Relaxed crystal structures

AgTiO(PO4) (Pna21), relaxed in HSE06:
{"group": "Pna2_1", "cell": {"a": 12.568, "b": 6.301, "c": 10.58}, "sites": [["Ag", "4a", 0.1113, 0.2436, 0], ["Ag", "4a", 0.1499, 0.8157, 0.313], ["Ti", "4a", 0.1308, 0.5342, 0.6046], ["Ti", "4a", 0.2244, 0.7932, 0.8712], ["P", "4a", 0.0209, 0.3478, 0.3347], ["P", "4a", 0.1836, 0.0388, 0.6041], ["O", "4a", 0.0056, 0.426, 0.1982], ["O", "4a", 0.03, 0.5376, 0.4255], ["O", "4a", 0.072, 0.7987, 0.8739], ["O", "4a", 0.1097, 0.23, 0.6106], ["O", "4a", 0.1207, 0.8425, 0.5641], ["O", "4a", 0.1233, 0.2153, 0.34], ["O", "4a", 0.2074, 0.5619, 0.7387], ["O", "4a", 0.2273, 0.575, 0.0058], ["O", "4a", 0.236, 0.0057, 0.7338], ["O", "4a", 0.2521, 0, 0.9845]]}

PbTi(BO3)2 (R-3), relaxed in HSE06:
{"group": "R-3", "cell": {"a": 4.917, "c": 16.406}, "sites": [["Pb", "3a", 0, 0, 0], ["Ti", "3b", 0, 0, 0.5], ["B", "6c", 0, 0, 0.2338], ["O", "18f", 0.0259, 0.431, 0.9029]]}
